Relaxed structures: amorphous Sn59Al23Si18 oxide

A learned potential made each cell by melting and quenching, and DFT then relaxed it at 0 K.

A cell of the glass, with its volume free (Al8O64Si6Sn20), relaxed in r2SCAN+rVV10:
98
Lattice="10.6893 0 0 0 10.6893 0 0 0 10.6893" pbc="T T T"
O 0.611 0.405 0.127
Sn 7.328 8.706 0.212
O 7.515 6.731 0.606
O 3.213 5.949 0.707
O 5.323 8.381 0.692
O 9.094 1.573 0.861
Si 6.37 5.55 0.859
O 6.552 1.821 1.044
O 7.558 4.429 1.211
Sn 9.362 5.693 1.197
O 1.382 2.805 1.256
Sn 10.025 10.343 1.5
O 4.386 3.501 1.697
O 0.734 5.725 1.712
O 3.587 10.536 1.736
O 8.13 9.73 1.836
Si 2.3 6.226 1.925
Sn 4.774 1.595 2.089
O 5.552 5.937 2.177
O 0.876 9.292 2.16
Sn 7.926 2.669 2.309
Sn 4.625 8.938 2.498
O 9.593 3.946 2.582
O 2.917 7.603 2.59
O 9.248 7.014 2.676
Sn 0.948 3.824 2.836
Sn 2.012 0.017 3.036
O 5.722 0.019 3.12
O 0.079 0.893 3.14
O 2.55 5.152 3.198
O 3.082 1.767 3.303
Sn 4.795 4.57 3.404
O 6.322 8.216 3.43
O 6.085 2.788 3.482
Sn 7.569 9.832 3.739
O 8.115 1.225 3.77
Si 9.889 7.545 4.069
O 3.467 9.305 4.247
O 0.787 7.362 4.261
O 9.34 9.077 4.285
O 1.072 2.951 4.623
O 6.642 5.192 4.58
O 4.475 6.514 4.556
Al 6.192 6.903 4.631
Sn 2.668 7.263 4.719
Al 0.202 1.373 4.877
Al 2.906 2.275 5.037
O 3.914 3.782 4.986
O 1.834 0.539 5.131
Sn 6.414 1.56 5.101
O 9.285 6.642 5.285
O 4.444 1.198 5.572
O 6.925 10.34 5.574
O 6.819 7.58 6.068
Sn 3.536 10.169 6.128
O 7.294 2.807 6.244
Al 7.011 4.522 6.185
O 9.883 1.249 6.259
O 2.566 5.861 6.332
O 2.41 8.473 6.427
Al 3.659 4.471 6.665
O 2.716 2.86 6.807
Si 9.117 6.552 6.874
O 5.451 4.59 7.032
O 8.148 5.342 7.228
Sn 7.041 9.099 7.24
O 4.999 9.564 7.427
O 10.59 6.177 7.588
O 8.919 8.032 7.65
O 2.628 0.438 7.655
Si 9.5 0.708 7.708
Sn 1.968 7.07 7.831
O 7.968 0.127 7.969
O 10.513 10.189 8.132
Si 2.958 2.016 8.181
O 3.607 4.369 8.587
O 4.472 1.949 8.762
Sn 5.494 3.693 8.843
O 3.766 7.206 8.844
O 9.514 1.764 8.979
O 6.597 8.151 9.015
O 1.053 8.361 9.087
Al 9.949 8.38 9.113
O 1.685 2.05 9.187
O 7.241 3.028 9.224
Sn 1.545 10.35 9.218
Al 10.679 5.525 9.272
O 1.701 5.685 9.278
Sn 4.735 8.915 9.397
Al 3.496 5.673 9.77
Sn 7.58 1.277 9.979
O 3.255 9.957 10.015
O 9.838 6.804 10.13
O 5.46 5.246 10.212
O 6.401 10.403 10.186
O 10.057 4.257 10.31
O 9.179 9.376 10.355
Sn 0.138 2.395 10.48

A cell of the glass, with its volume free (Al8O64Si6Sn20), relaxed in r2SCAN+rVV10:
98
Lattice="10.8993 0 0 0 10.8993 0 0 0 10.8993" pbc="T T T"
Sn 5.726 1.13 0.088
O 10.048 2.773 0.107
Al 10.73 4.55 0.067
Sn 7.858 6.711 0.148
O 0.509 6.252 0.242
O 8.808 4.904 0.273
Sn 2.795 2.894 0.411
O 1.607 8.74 0.44
O 7.246 2.425 0.537
Si 3.154 8.357 0.551
Si 10.811 1.457 0.746
O 4.122 1.627 1.041
Sn 4.826 5.529 1.179
O 9.244 7.792 1.218
O 3.247 6.887 1.422
O 4.139 9.339 1.394
O 6.739 10.887 1.356
O 9.657 0.748 1.614
O 1.185 2.052 1.601
Sn 6.055 9.014 1.725
O 0.262 4.471 1.86
O 6.377 6.899 1.895
O 3.01 4.333 1.991
Sn 1.499 6.005 2.071
Sn 7.993 1.676 2.309
Si 9.626 7.714 2.87
O 5.35 4.852 2.955
O 0.247 7.193 2.993
O 6.258 2.266 3.051
O 9.146 3.087 3.211
Sn 0.284 3.094 3.291
O 9.578 9.201 3.462
O 8.57 6.688 3.574
O 6.384 8.903 3.639
O 7.999 0.506 3.934
O 0.269 1.136 3.995
Sn 3.625 4.353 4.025
O 2.213 5.743 4.046
Sn 6.683 6.225 4.016
O 2.021 2.963 4.383
O 10.65 4.713 4.547
Al 6.844 10.259 4.618
Sn 9.738 10.769 4.622
O 7.34 4.427 4.759
O 4.888 6.369 4.942
O 2.81 10.803 4.917
O 5.47 0.333 5.047
Sn 6.245 2.613 4.951
Al 9.07 4.009 5.009
Al 0.907 5.906 5.269
O 4.461 3.275 5.385
Sn 1.571 1.283 5.566
O 0.995 7.623 5.608
O 9.449 2.33 5.669
O 8.117 9.843 5.81
Si 4.154 10.648 5.818
O 6.961 7.49 5.955
O 0.175 10.51 6.041
Al 5.171 7.51 6.233
O 4.515 9.135 6.277
O 6.928 1.973 6.632
O 9.072 4.639 6.794
Si 7.922 8.533 6.781
O 0.843 5.263 6.932
O 9.425 7.897 6.963
O 3.764 0.724 7.065
O 0.97 2.436 7.134
Sn 0.534 8.767 7.061
Sn 9.723 2.722 7.576
O 6.182 4.493 7.779
O 3.265 4.923 7.841
Sn 10.05 6.012 7.896
O 5.09 7.146 7.965
Al 6.625 2.876 8.051
O 7.118 9.058 8.076
O 9.917 0.937 8.416
Sn 1.717 3.898 8.362
O 1.214 10.136 8.355
O 0.586 7.399 8.578
Al 4.046 1.117 8.695
O 8.158 2.922 8.892
Sn 4.858 5.327 8.863
O 10.516 4.284 8.976
O 5.523 2.053 9.168
Sn 5.499 8.743 9.176
Si 10.884 10.827 9.198
O 2.811 2.192 9.308
O 9.104 6.936 9.497
O 4.826 10.618 9.616
O 9.955 9.629 9.792
O 3.908 7.909 10.083
O 1.513 4.075 10.403
O 6.124 5.855 10.448
Sn 10.809 7.996 10.443
O 0.664 0.658 10.483
Al 8.432 3.316 10.541
O 4.198 4.356 10.589
O 6.749 8.511 10.767

A cell of the glass, with its volume free (Al8O66Si6Sn21), relaxed in r2SCAN+rVV10:
101
Lattice="10.8595 0 0 0 10.8595 0 0 0 10.8595" pbc="T T T"
O 1.76 8.288 0.005
O 5.303 4.066 0.096
O 5.451 6.687 0.269
Al 10.057 0.217 0.469
Sn 1.316 6.357 0.688
O 2.609 0.045 0.788
O 10.611 4.165 0.862
O 7.47 4.771 0.906
Si 5.986 5.341 0.947
O 2.535 4.817 1.032
O 6.485 9.603 1.084
Al 2.307 9.268 1.472
O 5.824 1.541 1.633
Sn 9.098 5.636 1.612
O 0.198 1.009 1.733
O 9.343 10.028 1.674
O 10.804 6.664 2.127
O 4.027 9.08 2.082
O 2.414 7.224 2.208
Sn 10.831 2.917 2.445
O 5.234 5.5 2.422
O 7.897 7.024 2.444
Sn 7.876 8.944 2.432
Sn 5.123 10.745 2.405
O 0.97 9.268 2.674
O 9.416 4.235 3.085
Sn 4.191 7.303 3.115
O 1.747 2.974 3.244
Sn 10.517 10.688 3.361
O 6.682 10.238 3.573
O 9.667 1.682 3.727
O 6.895 3.545 3.72
O 3.928 0.532 3.798
Sn 0.94 7.483 3.772
O 5.846 7.812 4.116
O 9.053 9.39 4.11
Sn 5.34 4.523 4.225
Sn 2.598 1.767 4.513
O 4.007 5.945 4.595
O 2.779 8.163 4.573
O 1.141 0.25 4.722
Sn 8.541 3.103 4.678
O 0.97 5.785 4.769
O 4.235 3.144 5.091
O 0.346 8.585 5.4
Sn 7.526 10.264 5.393
O 7.591 1.408 5.487
O 9.46 6.524 5.489
O 10.051 3.852 5.636
Si 6.224 7.368 5.632
Si 10.586 5.387 5.821
O 6.495 5.713 5.75
O 7.534 8.248 5.978
Al 1.468 9.9 5.984
Al 9.499 8.187 6.061
Sn 3.21 7.174 6.241
O 2.275 2.049 6.427
O 9.21 10.064 6.434
O 7.431 3.569 6.708
O 5.07 7.647 6.744
O 3.133 9.799 6.656
O 2.841 5.344 6.829
Sn 3.549 3.435 7.036
O 6.245 10.601 7.004
Sn 6.818 1.737 7.332
Si 6.661 4.906 7.252
O 0.219 5.444 7.335
O 0.721 10.063 7.586
O 4.812 1.802 7.715
O 5.215 4.421 7.768
O 1.924 7.537 7.823
O 9.607 8.075 7.925
Sn 4.396 10.617 7.977
O 8.687 1.149 8.218
Al 1.699 5.708 8.198
O 7.453 5.822 8.268
Sn 9.707 10.16 8.355
O 2.368 3.822 8.691
Sn 1.86 9.208 9.037
O 2.676 0.301 9.091
O 9.752 3.397 9.197
Sn 8.313 7.329 9.226
O 3.957 8.933 9.189
O 7.1 2.657 9.324
O 6.405 8.153 9.306
O 3.535 6.179 9.392
Si 8.729 2.238 9.482
Al 4.799 7.392 9.627
O 5.749 0.2 9.67
O 0.898 5.47 9.818
O 8.407 9.541 9.787
O 0.085 10.341 9.989
Al 0.346 3.732 10.069
Al 6.717 9.672 10.202
Sn 3.458 4.367 10.256
Si 2.421 1.17 10.481
O 1.178 2.193 10.463
O 3.72 2.22 10.492
Sn 5.717 2.025 10.641
O 9.329 6.722 10.749
O 8.887 1.423 10.846

A cell of the glass, with its volume free (Al8O66Si7Sn20), relaxed in r2SCAN+rVV10:
101
Lattice="10.7801 0 0 0 10.7801 0 0 0 10.7801" pbc="T T T"
O 4.165 4.301 0.063
Sn 2.198 4.601 0.176
O 10.308 1.018 0.677
Sn 0.983 10.092 0.669
O 0.835 7.883 0.996
O 2.841 9.285 1.003
O 7.834 8.276 1.088
O 6.342 4.83 1.237
O 4.543 6.653 1.521
Sn 9.733 7.678 1.456
Sn 8.091 4.048 1.642
O 4.824 1.925 1.709
Sn 2.728 7.391 1.751
O 2.073 0.715 1.92
Sn 4.004 10.774 1.9
O 1.899 5.371 1.989
O 10.214 9.707 2.005
O 9.261 5.69 2.098
O 4.976 9.16 2.27
Al 5.557 5.7 2.558
Sn 9.465 0.69 2.729
O 8.354 2.389 2.692
Sn 6.76 8.768 2.762
O 0.076 2.052 3.083
O 2.59 3.005 3.068
O 7.584 10.602 3.118
Si 1.615 1.684 3.22
O 6.746 6.855 3.294
O 7.315 4.439 3.538
O 4.503 4.609 3.472
Al 2.683 4.9 3.549
O 9.539 7.773 3.529
O 1.427 8.738 3.579
Sn 4.597 2.641 3.702
O 3.021 6.754 3.776
O 4.46 0.575 3.898
Sn 8.474 6.044 4.05
Si 10.729 8.733 4.26
O 1.877 0.828 4.523
Al 8.1 3.021 4.502
O 10.041 10.19 4.513
O 6.404 2.286 4.591
O 6.18 9.059 4.771
Sn 6.452 0.3 4.887
O 8.869 1.59 5.222
O 2.096 4.652 5.168
O 9.011 4.499 5.306
Sn 2.301 7.804 5.312
O 3.614 2.551 5.579
O 0.288 7.914 5.642
Al 3.157 0.708 5.693
O 8.224 6.952 5.839
Al 9.432 0.128 6.018
O 2.767 9.6 6.15
O 4.928 0.473 6.328
Si 3.014 3.946 6.291
O 7.788 10.255 6.304
O 4.427 4.737 6.511
Sn 7.008 8.391 6.552
O 5.397 7.311 6.826
Al 8.587 5.351 6.852
O 2.726 6.715 6.897
O 2.069 1.031 7.215
O 6.879 5.125 7.229
Si 5.415 5.73 7.292
O 10.423 10.041 7.268
O 6.821 1.909 7.452
Si 5.498 1.04 7.749
O 2.224 3.721 7.696
O 9.767 6.347 7.853
Sn 1.754 9.981 7.9
O 9.01 4.004 8.054
Sn 9.961 8.325 8.405
O 7.918 8.37 8.421
O 5.886 10.415 8.491
O 4.334 1.799 8.574
O 1.183 8.212 8.625
Sn 3.105 7.166 8.728
O 10.296 1.671 8.839
Sn 1.459 2.22 8.758
O 4.814 5.886 8.852
O 3.633 9.112 8.888
Sn 7.85 2.691 8.954
Sn 9.546 5.269 9.583
Si 5 9.693 9.641
O 1.646 0.176 9.686
O 8.088 0.967 9.907
O 6.211 3.334 9.881
O 0.57 4.448 9.855
O 7.303 5.963 9.92
O 10.011 9.809 9.938
Si 9.67 0.654 9.999
Al 7.406 7.717 10.106
O 9.48 7.217 10.25
O 5.805 8.444 10.19
Al 5.748 5.09 10.308
Sn 4.505 2.329 10.498
O 2.394 2.586 10.497
O 2.554 6.524 10.459
O 4.659 0.151 10.697
O 8.846 3.674 10.651

A cell of the glass, with its volume free (Al8O66Si6Sn21), relaxed in r2SCAN+rVV10:
101
Lattice="10.6959 0 0 0 10.6959 0 0 0 10.6959" pbc="T T T"
O 2.927 6.407 0.019
O 6.588 9.593 0.119
Al 7.27 0.576 0.23
O 9.354 8.232 0.288
O 5.697 1.32 0.399
O 1.236 8.385 0.438
Sn 7.759 4.831 0.465
Si 2.78 7.935 0.574
Al 10.355 1.209 0.761
O 3.455 2.826 0.843
Al 3.181 4.662 0.858
O 6.653 6.549 1.005
O 1.337 4.678 1.053
O 8.586 1.171 1.225
O 9.525 5.524 1.315
O 10.182 2.834 1.647
Sn 2.536 1.287 1.728
O 4.035 10.497 1.84
O 3.453 7.988 2.032
O 0.636 0.55 2.109
O 7.526 3.535 2.145
O 4.135 5.191 2.184
Sn 9.801 7.323 2.275
Si 8.862 2.5 2.543
Al 0.18 4.364 2.505
Sn 4.949 6.841 2.721
O 0.49 8.545 2.949
O 8.636 9.15 2.95
O 1.523 3.38 3.263
O 8.176 6.703 3.372
O 0.219 5.944 3.493
Sn 10.259 10.21 3.485
O 6.272 0.694 3.597
O 9.449 3.733 3.622
O 2.971 1.021 3.691
O 8.934 1.286 3.725
O 5.766 8.498 3.678
Sn 4.663 10.375 3.748
Sn 7.756 4.733 3.96
O 5.969 5.619 4.06
Sn 7.698 8.294 4.586
Si 2.178 3.569 4.681
O 3.693 6.733 4.695
Al 7.459 1.072 4.782
O 3.772 3.738 4.794
O 3.221 9.316 4.884
O 7.04 3.058 5.013
O 0.578 10.431 5.172
O 8.767 5.365 5.53
Sn 10.661 6.229 5.492
O 7.954 10.095 5.453
Sn 2.396 0.511 5.581
O 1.446 4.766 5.642
Sn 4.728 5.233 5.584
O 9.702 8.075 5.556
Si 3.136 7.904 5.692
O 4.362 0.702 5.798
O 1.83 2.42 5.848
O 1.568 7.686 6.13
O 6.919 7.349 6.272
O 7.092 1.364 6.585
Si 6.795 3.146 6.679
O 6.342 4.831 6.716
Sn 0.227 9.167 6.866
O 4.108 7.829 7.018
Al 5.288 0.863 7.251
O 3.606 5.159 7.272
Sn 8.182 5.822 7.391
O 5.986 9.904 7.374
O 9.866 0.026 7.491
Sn 1.921 3.846 7.456
O 10.168 6.039 7.457
Al 5.864 8.173 7.459
O 1.875 10.502 7.455
O 5.467 2.685 7.597
O 8.151 3.522 7.564
Sn 7.972 10.381 7.574
O 0.384 2.768 8.275
O 7.853 8.534 8.409
O 2.956 2.506 8.568
O 0.278 8.409 8.709
O 4.674 0.708 8.9
O 1.621 5.151 8.925
O 5.664 7.166 8.921
Sn 1.513 1.075 9.005
Sn 3.876 6.23 8.956
Al 8.105 2.756 9.121
O 7.859 1.005 9.26
O 8.019 6.004 9.428
Sn 4.773 2.655 9.742
O 6.731 3.471 10.013
O 4.284 4.575 10.019
O 9.206 3.669 10.115
Sn 0.437 4.037 10.082
O 3.739 8.604 10.114
Sn 7.357 7.797 10.2
Si 10.694 8.901 10.2
O 10.565 10.55 10.231
O 2.632 0.329 10.551
O 0.94 2.135 10.639
Sn 4.58 10.326 10.592

A cell of the glass, with its volume free (Al8O64Si6Sn20), relaxed in r2SCAN+rVV10:
98
Lattice="10.5783 0 0 0 10.5783 0 0 0 10.5783" pbc="T T T"
O 1.304 6.095 0.031
O 8.305 9.867 0.065
O 6.98 5.33 0.153
O 9.113 7.273 0.244
O 5.01 1.485 0.406
O 4.342 6.801 0.39
O 9.346 1.708 0.501
O 0.934 0.168 0.808
Si 7.24 8.712 0.818
O 0.118 3.73 1.046
Al 9.651 0.065 1.077
Sn 0.279 7.536 1.103
O 6.036 9.731 1.253
O 5.187 3.972 1.419
Sn 1.771 4.654 1.495
O 2.085 8.36 1.542
Al 3.546 7.39 1.851
Sn 6.998 4.734 2.016
Sn 4.403 2.174 2.148
Al 2.047 10.06 2.123
O 7.42 7.936 2.23
O 9.871 9.102 2.163
O 7.638 2.934 2.31
O 3.598 0.251 2.385
Sn 9.598 2.754 2.358
O 2.564 3.023 2.525
O 3.177 5.774 2.501
O 0.547 6.122 2.501
O 9.598 0.77 2.799
Sn 5.358 9.811 3.142
O 8.503 5.475 3.181
O 4.333 8.159 3.166
O 5.847 1.208 3.28
O 6.013 5.888 3.318
O 1.185 9.964 3.637
Si 10.182 10.001 3.607
Al 7.547 6.963 3.692
O 0.258 3.581 3.75
O 4.841 3.344 3.886
Sn 4.278 5.236 4.093
Al 1.886 3.015 4.222
Sn 10.284 5.762 4.288
O 9.193 7.544 4.44
Sn 6.471 2.524 4.697
O 8.42 2.696 4.729
O 2.29 1.467 4.807
O 6.452 9.717 4.833
O 2.567 4.469 4.996
O 9.51 10.102 5.102
O 1.07 6.788 5.29
O 6.939 7.219 5.354
O 4.279 6.249 5.818
Si 9.43 3.12 5.948
O 9.857 4.683 5.908
O 6.209 4.197 6.036
O 10.493 1.928 6.098
Sn 8.521 8.424 6.144
O 3.888 10.434 6.161
Si 2.746 0.983 6.265
O 6.171 1.576 6.453
Sn 2.372 5.995 6.472
Al 10.348 0.251 6.68
Sn 5.748 10.118 6.673
Sn 6.1 6.246 6.892
O 3.227 2.364 6.964
O 10.331 8.957 7.077
O 1.53 0.26 7.202
O 7.723 9.946 7.328
O 8.629 3.01 7.374
O 5.359 8.266 7.43
O 7.932 7.178 7.633
O 2.235 7.627 7.677
Sn 6.59 3.088 7.783
O 1.876 4.747 8.013
Si 0.724 8.086 8.074
O 7.007 5.006 8.313
O 10.456 6.738 8.37
O 9.737 0.561 8.529
O 4.674 6.084 8.531
Sn 2.857 3.039 8.739
O 5.791 0.034 8.879
O 4.899 3.388 8.865
Al 7.766 0.116 9.01
Al 0.647 5.38 9.138
O 7.495 1.907 9.224
O 0.947 2.361 9.176
Sn 1.235 0.324 9.345
O 3.161 1.042 9.345
Sn 9.466 2.574 9.27
Sn 8.311 6.215 9.342
Sn 4.807 7.953 9.327
O 9.649 4.586 9.375
O 0.854 8.938 9.473
Si 4.571 0.349 9.962
O 6.728 7.912 10.038
Sn 4.93 4.924 10.228
O 3.871 9.454 10.182
O 3.007 4.081 10.483
